Relaxed structures from a DFT study of the etch step (*Ge)2(*GeF)SiF + F(g) → (*Ge)2SiF2 + *GeF• (F• breaking the Si-Ge dimer bond, from the Si side; Ge in place of three of the site's Si neighbours) on Si(100)-(2×1), with one F on each dimer atom

They can include metastable forms and reference structures, such as a clean host or a free molecule. Learned potentials proposed many of the starting structures, and made any amorphous part.

A slab (F9Ge3H16Si53), relaxed in r2SCAN+rVV10 with the first 32 atoms held:
81
Lattice="10.8715 0 0 0 10.8715 0 0 0 25" pbc="T T F"
H 0.806 0.806 6.004
H 6.24 0.804 6
H 1.912 1.912 6.004
H 7.35 1.914 6
H 3.523 3.523 6.004
H 8.957 3.522 6
H 4.63 4.63 6.004
H 10.068 4.632 6
H 0.804 6.24 6
H 6.241 6.241 6.004
H 1.914 7.35 6
H 7.348 7.348 6.004
H 3.522 8.957 6
H 8.959 8.959 6.004
H 4.632 10.068 6
H 10.066 10.066 6.004
Si 0 0 6.927
Si 5.436 0 6.927
Si 2.718 2.718 6.927
Si 8.154 2.718 6.927
Si 0 5.436 6.927
Si 5.436 5.436 6.927
Si 2.718 8.154 6.927
Si 8.154 8.154 6.927
Si 4.077 1.359 8.286
Si 9.513 1.359 8.286
Si 1.359 4.077 8.286
Si 6.795 4.077 8.286
Si 4.077 6.795 8.286
Si 9.513 6.795 8.286
Si 1.359 9.513 8.286
Si 6.795 9.513 8.286
Si 8.135 0.021 9.645
Si 10.852 2.741 9.643
Si 8.171 5.422 9.638
Si 0.023 8.125 9.643
Si 5.416 8.175 9.642
Si 2.738 10.859 9.638
Si 5.447 2.703 9.65
Si 2.704 5.444 9.652
Si 1.362 1.365 10.926
Si 6.796 6.799 10.928
Si 9.518 9.512 10.922
Si 4.067 4.064 10.965
Si 6.796 1.364 11.07
Si 9.502 4.078 11.062
Si 1.358 6.776 11.073
Si 4.08 9.523 11.06
Si 10.865 0.021 12.248
Si 2.699 2.696 12.3
Si 5.457 5.429 12.258
Si 8.155 8.165 12.254
Si 2.703 8.171 12.434
Si 5.442 0.006 12.467
Si 8.173 2.714 12.475
Si 10.843 5.433 12.474
Si 9.626 1.338 13.714
Si 4 1.371 13.749
Si 6.775 4.152 13.734
Ge 4.15 6.787 13.742
Si 9.45 6.868 13.73
Si 6.891 9.497 13.724
Si 1.277 9.559 13.694
Ge 1.343 3.982 13.822
Si 10.366 8.669 14.934
Si 8.71 10.427 14.942
Si 2.286 0.34 15.001
Ge 4.926 3.231 14.965
Si 3.208 4.99 15.007
Si 7.672 5.951 14.956
Si 6.001 7.696 14.971
Si 0.948 2.259 15.518
F 10.521 2.213 16.442
F 8.087 5.554 16.448
F 10.785 8.273 16.427
F 2.85 10.594 16.367
F 8.274 10.781 16.436
F 2.846 5.495 16.473
F 5.601 8.086 16.466
F 2.014 2.843 16.589
F 5.417 2.771 16.572

A slab (F9Ge3H16Si53), relaxed in r2SCAN+rVV10 with the first 32 atoms held:
81
Lattice="10.8715 0 0 0 10.8715 0 0 0 25" pbc="T T F"
H 0.806 0.806 6.004
H 6.24 0.804 6
H 1.912 1.912 6.004
H 7.35 1.914 6
H 3.523 3.523 6.004
H 8.957 3.522 6
H 4.63 4.63 6.004
H 10.068 4.632 6
H 0.804 6.24 6
H 6.241 6.241 6.004
H 1.914 7.35 6
H 7.348 7.348 6.004
H 3.522 8.957 6
H 8.959 8.959 6.004
H 4.632 10.068 6
H 10.066 10.066 6.004
Si 0 0 6.927
Si 5.436 0 6.927
Si 2.718 2.718 6.927
Si 8.154 2.718 6.927
Si 0 5.436 6.927
Si 5.436 5.436 6.927
Si 2.718 8.154 6.927
Si 8.154 8.154 6.927
Si 4.077 1.359 8.286
Si 9.513 1.359 8.286
Si 1.359 4.077 8.286
Si 6.795 4.077 8.286
Si 4.077 6.795 8.286
Si 9.513 6.795 8.286
Si 1.359 9.513 8.286
Si 6.795 9.513 8.286
Si 8.133 0.019 9.645
Si 10.85 2.738 9.643
Si 8.167 5.416 9.638
Si 0.028 8.131 9.643
Si 5.413 8.174 9.643
Si 2.732 10.854 9.639
Si 5.451 2.706 9.65
Si 2.71 5.449 9.652
Si 1.355 1.358 10.928
Si 6.789 6.792 10.926
Si 9.513 9.507 10.922
Si 4.09 4.086 10.965
Si 6.79 1.358 11.07
Si 9.502 4.074 11.06
Si 1.378 6.796 11.073
Si 4.076 9.523 11.062
Si 8.133 8.16 12.248
Si 2.725 2.697 12.259
Si 5.459 5.454 12.299
Si 10.861 10.87 12.254
Si 10.854 5.451 12.435
Si 8.148 2.712 12.467
Si 2.721 8.183 12.474
Si 5.439 10.854 12.474
Si 9.53 1.264 13.724
Si 4.002 1.379 13.734
Ge 1.368 4.005 13.743
Si 6.783 4.154 13.749
Si 9.466 6.877 13.696
Si 6.819 9.404 13.711
Si 1.286 9.575 13.731
Ge 4.173 6.812 13.821
Si 10.357 8.659 14.935
Si 8.6 10.316 14.943
Si 2.203 0.482 14.958
Si 0.459 2.153 14.973
Ge 4.923 3.228 14.965
Si 3.165 4.948 15.007
Si 7.814 5.868 15.002
Si 5.894 7.202 15.519
F 8.431 5.304 16.368
F 10.752 8.241 16.428
F 5.942 8.504 16.438
F 8.245 10.752 16.437
F 2.599 0.067 16.45
F 0.069 2.553 16.468
F 2.658 5.309 16.472
F 5.382 2.738 16.573
F 5.305 6.139 16.59

A slab (F9Ge3H16Si53, net moment 1 μB), relaxed in r2SCAN+rVV10 with the first 32 atoms held:
81
Lattice="10.8715 0 0 0 10.8715 0 0 0 25" pbc="T T F"
H 0.806 0.806 6.004
H 6.24 0.804 6
H 1.912 1.912 6.004
H 7.35 1.914 6
H 3.523 3.523 6.004
H 8.957 3.522 6
H 4.63 4.63 6.004
H 10.068 4.632 6
H 0.804 6.24 6
H 6.241 6.241 6.004
H 1.914 7.35 6
H 7.348 7.348 6.004
H 3.522 8.957 6
H 8.959 8.959 6.004
H 4.632 10.068 6
H 10.066 10.066 6.004
Si 0 0 6.927
Si 5.436 0 6.927
Si 2.718 2.718 6.927
Si 8.154 2.718 6.927
Si 0 5.436 6.927
Si 5.436 5.436 6.927
Si 2.718 8.154 6.927
Si 8.154 8.154 6.927
Si 4.077 1.359 8.286
Si 9.513 1.359 8.286
Si 1.359 4.077 8.286
Si 6.795 4.077 8.286
Si 4.077 6.795 8.286
Si 9.513 6.795 8.286
Si 1.359 9.513 8.286
Si 6.795 9.513 8.286
Si 8.134 0.02 9.649
Si 5.46 2.693 9.644
Si 10.864 2.731 9.64
Si 8.16 5.421 9.641
Si 2.697 5.456 9.643
Si 0.015 8.138 9.644
Si 5.422 8.161 9.64
Si 2.732 10.865 9.641
Si 4.08 4.074 10.926
Si 9.511 9.514 10.942
Si 1.369 1.369 10.957
Si 9.509 4.074 11.035
Si 6.784 6.784 10.957
Si 4.08 9.516 11.035
Si 6.795 1.359 11.081
Si 1.357 6.797 11.064
Si 0 0.007 12.273
Si 2.748 2.736 12.282
Si 5.418 5.405 12.281
Si 8.147 8.153 12.273
Si 8.183 2.719 12.45
Si 10.836 5.441 12.422
Si 2.713 8.189 12.422
Si 5.435 10.842 12.45
Si 9.555 1.29 13.746
Si 3.987 1.351 13.704
Ge 1.356 4.009 13.748
Si 6.802 4.166 13.704
Ge 4.144 6.797 13.748
Si 9.471 6.856 13.726
Si 6.864 9.47 13.746
Si 1.297 9.554 13.726
Si 2.202 0.464 14.946
Si 7.689 5.951 14.946
Si 10.367 8.658 14.929
Si 0.475 2.16 14.975
Si 5.994 7.678 14.975
Si 8.666 10.359 14.952
Ge 5.488 2.666 15.072
Si 2.685 5.468 15.052
F 6.73 1.423 15.389
F 1.702 6.452 15.827
F 3.489 4.664 16.172
F 2.634 0.081 16.441
F 8.072 5.519 16.441
F 0.11 2.564 16.48
F 5.59 8.044 16.48
F 10.692 8.333 16.461
F 8.414 10.61 16.509

A slab (F9Ge3H16Si53, net moment 1 μB), relaxed in r2SCAN+rVV10 with the first 32 atoms held:
81
Lattice="10.8715 0 0 0 10.8715 0 0 0 25" pbc="T T F"
H 0.806 0.806 6.004
H 6.24 0.804 6
H 1.912 1.912 6.004
H 7.35 1.914 6
H 3.523 3.523 6.004
H 8.957 3.522 6
H 4.63 4.63 6.004
H 10.068 4.632 6
H 0.804 6.24 6
H 6.241 6.241 6.004
H 1.914 7.35 6
H 7.348 7.348 6.004
H 3.522 8.957 6
H 8.959 8.959 6.004
H 4.632 10.068 6
H 10.066 10.066 6.004
Si 0 0 6.927
Si 5.436 0 6.927
Si 2.718 2.718 6.927
Si 8.154 2.718 6.927
Si 0 5.436 6.927
Si 5.436 5.436 6.927
Si 2.718 8.154 6.927
Si 8.154 8.154 6.927
Si 4.077 1.359 8.286
Si 9.513 1.359 8.286
Si 1.359 4.077 8.286
Si 6.795 4.077 8.286
Si 4.077 6.795 8.286
Si 9.513 6.795 8.286
Si 1.359 9.513 8.286
Si 6.795 9.513 8.286
Si 8.133 0.02 9.649
Si 5.46 2.693 9.645
Si 10.864 2.731 9.64
Si 8.16 5.421 9.641
Si 2.698 5.456 9.643
Si 0.015 8.138 9.644
Si 5.422 8.161 9.64
Si 2.733 10.865 9.641
Si 4.08 4.074 10.927
Si 9.511 9.514 10.942
Si 1.37 1.37 10.957
Si 9.509 4.073 11.035
Si 6.784 6.784 10.957
Si 4.081 9.517 11.034
Si 6.795 1.359 11.082
Si 1.357 6.797 11.063
Si 0.002 0.007 12.272
Si 2.749 2.736 12.283
Si 5.418 5.405 12.283
Si 8.147 8.152 12.272
Si 10.836 5.44 12.421
Si 2.713 8.189 12.421
Si 8.183 2.719 12.451
Si 5.435 10.842 12.45
Si 9.556 1.289 13.745
Si 3.988 1.351 13.706
Ge 1.355 4.01 13.749
Si 6.802 4.165 13.707
Ge 4.143 6.798 13.749
Si 9.471 6.856 13.725
Si 6.865 9.469 13.745
Si 1.298 9.554 13.725
Si 2.203 0.464 14.947
Si 7.69 5.951 14.947
Si 10.367 8.658 14.928
Si 0.475 2.16 14.975
Si 5.994 7.678 14.975
Si 8.666 10.36 14.952
Ge 5.493 2.66 15.077
Si 2.689 5.465 15.053
F 6.741 1.412 15.362
F 1.71 6.444 15.84
F 3.5 4.655 16.163
F 2.633 0.08 16.441
F 8.074 5.521 16.441
F 0.109 2.563 16.48
F 5.591 8.045 16.48
F 10.696 8.329 16.459
F 8.416 10.61 16.509
